Relaxed surfaces of ScNi (Pm-3m)

Miller indices refer to the conventional cell with roughly a = 3.1 Å. A slab's termination, or an adsorbate's site, needn't be the most stable one. Unless it was free, the lattice is the bulk crystal's, which may come from another functional.

A (110) slab (7 Ni and 7 Sc atoms), relaxed in PBEsol:
14
Lattice="3.1218 0 0 0 4.4149 0 0 0 28.1447" pbc="T T F"
Sc 0 0 7.411
Ni 1.561 2.207 7.721
Ni 1.561 0 9.548
Sc 0 2.207 9.69
Sc 0 0 11.854
Ni 1.561 2.207 11.909
Ni 1.561 0 14.072
Sc 0 2.207 14.072
Ni 1.561 2.207 16.236
Sc 0 0 16.291
Sc 0 2.207 18.455
Ni 1.561 0 18.597
Ni 1.561 2.207 20.424
Sc 0 0 20.734

A (211) slab (24 Ni and 24 Sc atoms), relaxed in PBEsol:
48
Lattice="5.4071 0 0 0 8.8298 0 0 0 30.1937" pbc="T T F"
Sc 0.27 0 7.505
Ni 2.946 0 7.906
Sc 3.724 2.305 8.662
Sc 3.724 6.525 8.662
Ni 1.012 1.966 8.939
Ni 1.012 6.863 8.939
Sc 1.617 4.415 9.822
Ni 4.646 0 9.879
Sc 1.943 0 10.146
Ni 4.351 4.415 10.143
Ni 2.725 2.325 11.171
Ni 2.725 6.505 11.171
Sc 5.4 2.189 11.283
Sc 5.4 6.641 11.283
Ni 0.885 4.415 12.452
Sc 3.56 4.415 12.536
Sc 3.627 0 12.576
Ni 0.874 0 12.662
Sc 1.807 2.211 13.808
Ni 4.502 2.172 13.845
Sc 1.807 6.619 13.808
Ni 4.502 6.658 13.845
Sc 5.401 4.415 15.046
Sc 0.006 0 15.148
Ni 2.716 0 15.065
Ni 2.691 4.415 15.128
Ni 0.906 2.243 16.348
Ni 0.906 6.587 16.348
Sc 3.6 2.204 16.385
Sc 3.6 6.626 16.385
Ni 4.534 4.415 17.532
Sc 1.78 4.415 17.618
Sc 1.847 0 17.658
Ni 4.522 0 17.742
Sc 0.008 2.226 18.911
Sc 0.008 6.603 18.911
Ni 2.682 2.09 19.023
Ni 2.682 6.74 19.023
Sc 3.464 4.415 20.048
Ni 1.057 0 20.05
Ni 0.761 4.415 20.315
Sc 3.79 0 20.372
Ni 4.395 2.448 21.255
Ni 4.395 6.381 21.255
Sc 1.683 2.11 21.532
Sc 1.683 6.72 21.532
Ni 2.461 4.415 22.287
Sc 5.138 4.415 22.688

A (211) slab (12 Ni and 12 Sc atoms), relaxed in PBEsol:
24
Lattice="4.4149 0 0 0 5.4071 0 0 0 28.9192" pbc="T T F"
Sc 0 0.146 7.47
Ni 0 2.803 7.788
Sc 2.207 3.553 8.665
Ni 2.207 0.835 8.815
Ni 0 4.576 9.869
Sc 0 1.823 10.053
Sc 2.207 5.381 11.25
Ni 2.207 2.707 11.283
Ni 0 0.889 12.58
Sc 0 3.617 12.554
Sc 2.207 1.794 13.81
Ni 2.207 4.491 13.816
Sc 0 0.008 15.109
Ni 0 2.719 15.104
Ni 2.207 0.913 16.339
Sc 2.207 3.592 16.366
Ni 0 4.503 17.636
Sc 0 1.829 17.669
Sc 2.207 5.387 18.866
Ni 2.207 2.634 19.05
Ni 0 0.967 20.104
Sc 0 3.657 20.254
Ni 2.207 4.407 21.131
Sc 2.207 1.657 21.449

A (320) slab (30 Ni and 30 Sc atoms), relaxed in PBEsol:
60
Lattice="3.1218 0 0 0 22.5117 0 0 0 27.8875" pbc="T T F"
Ni 1.561 22.47 7.683
Sc 0 1.96 7.898
Sc 0 13.35 7.921
Ni 1.561 3.97 8.663
Sc 0 6.109 8.723
Ni 1.561 15.221 8.661
Sc 0 17.376 8.722
Sc 0 10.335 9.428
Ni 1.561 8.15 9.47
Ni 1.561 19.396 9.485
Sc 0 21.608 9.514
Ni 1.561 12.56 9.83
Ni 1.561 1.318 9.953
Sc 0 3.493 10.578
Sc 0 14.766 10.601
Ni 1.561 16.943 10.842
Ni 1.561 5.687 10.86
Sc 0 7.814 11.41
Sc 0 19.068 11.444
Ni 1.561 10.034 11.595
Ni 1.561 21.258 11.768
Sc 0 0.858 12.141
Sc 0 12.109 12.076
Ni 1.561 3.033 12.725
Ni 1.561 14.29 12.733
Sc 0 5.224 13.089
Sc 0 16.494 13.109
Ni 1.561 7.337 13.628
Ni 1.561 18.616 13.671
Sc 0 9.526 13.903
Sc 0 20.778 13.985
Ni 1.561 11.688 14.216
Ni 1.561 0.455 14.26
Sc 0 2.568 14.799
Sc 0 13.81 14.778
Ni 1.561 4.76 15.162
Ni 1.561 16.015 15.154
Sc 0 6.935 15.747
Sc 0 18.195 15.811
Ni 1.561 9.047 16.12
Ni 1.561 20.271 16.293
Sc 0 11.237 16.443
Sc 0 22.49 16.477
Ni 1.561 2.105 17.028
Ni 1.561 13.361 17.046
Sc 0 4.3 17.31
Sc 0 15.539 17.287
Ni 1.561 6.474 17.935
Ni 1.561 17.745 18.058
Sc 0 8.697 18.374
Ni 1.561 10.909 18.403
Ni 1.561 22.154 18.417
Sc 0 19.969 18.46
Sc 0 1.684 19.164
Ni 1.561 3.822 19.224
Sc 0 12.928 19.165
Ni 1.561 15.083 19.227
Sc 0 5.833 19.99
Sc 0 16.954 19.967
Ni 1.561 7.834 20.205

A (320) slab (15 Ni and 15 Sc atoms), relaxed in PBEsol with the first 12 atoms held:
30
Lattice="3.1218 0 0 0 11.2558 0 0 0 27.4546" pbc="T T F"
Sc 0 7.793 11.346
Ni 1.561 9.957 11.779
Sc 0 0.866 12.212
Ni 1.561 3.03 12.645
Sc 0 5.195 13.078
Ni 1.561 7.36 13.511
Sc 0 9.524 13.944
Ni 1.561 0.433 14.377
Sc 0 2.598 14.81
Ni 1.561 4.762 15.243
Sc 0 6.927 15.675
Ni 1.561 9.091 16.108
Ni 1.561 11.16 7.715
Sc 0 1.918 7.897
Ni 1.561 3.948 8.628
Sc 0 6.081 8.685
Ni 1.561 8.139 9.385
Sc 0 10.368 9.553
Ni 1.561 1.309 9.99
Sc 0 3.481 10.545
Ni 1.561 5.67 10.834
Sc 0 0.009 16.493
Ni 1.561 2.13 17.052
Sc 0 4.306 17.318
Ni 1.561 6.5 17.971
Sc 0 8.701 18.325
Ni 1.561 10.902 18.424
Sc 0 1.698 19.186
Ni 1.561 3.856 19.261
Sc 0 5.765 19.932

A (221) slab (30 Ni and 30 Sc atoms), relaxed in PBEsol:
60
Lattice="6.9806 0 0 -2.7922 8.3767 0 0 0 30.5091" pbc="T T F"
Ni 0.936 0.328 7.915
Sc 1.268 2.828 8.022
Sc -0.116 6.871 8.028
Ni 3.296 1.117 8.692
Ni 2 5.307 8.745
Sc 2.811 7.919 8.85
Sc 4.239 3.737 8.885
Ni -0.67 2.067 9.607
Ni -2.086 6.32 9.619
Sc -0.012 4.644 10.138
Sc 1.396 0.472 10.198
Ni 2.169 3.073 10.442
Ni 0.737 7.203 10.458
Sc 4.201 1.397 11.044
Sc 2.809 5.594 11.078
Ni 4.847 3.932 11.525
Ni 3.424 8.131 11.54
Sc -0.008 2.33 12.148
Sc -1.398 6.509 12.155
Ni 2.127 0.712 12.742
Ni 0.704 4.886 12.692
Sc 2.8 3.261 13.148
Sc 1.401 7.447 13.155
Ni 4.888 1.623 13.688
Ni 3.491 5.825 13.712
Sc 6.977 0.002 14.209
Sc 5.578 4.183 14.209
Ni 0.706 2.566 14.729
Ni -0.69 6.748 14.739
Sc 2.792 0.931 15.255
Sc 1.396 5.119 15.255
Ni 3.483 3.49 15.77
Ni 2.086 7.673 15.78
Sc 5.588 1.859 16.3
Sc 4.194 6.055 16.3
Ni 0.697 0.239 16.821
Ni -0.699 4.413 16.798
Sc 1.391 2.791 17.355
Sc -0.007 6.977 17.361
Ni 3.457 1.15 17.768
Ni 2.088 5.352 17.817
Sc 4.19 3.729 18.354
Sc 2.801 7.908 18.361
Ni -0.631 2.107 18.969
Ni -2.055 6.307 18.984
Sc -0.017 4.644 19.431
Sc 1.383 0.465 19.465
Ni 2.056 3.035 20.051
Ni 0.623 7.165 20.067
Sc 4.188 1.39 20.311
Sc 2.804 5.594 20.371
Ni 4.878 3.919 20.89
Ni 3.463 8.171 20.902
Sc -1.447 6.501 21.624
Sc -0.019 2.319 21.659
Ni 2.289 0.744 21.817
Ni 0.793 4.932 21.764
Sc 2.909 3.368 22.481
Sc 1.524 7.41 22.487
Ni 4.649 1.533 22.594
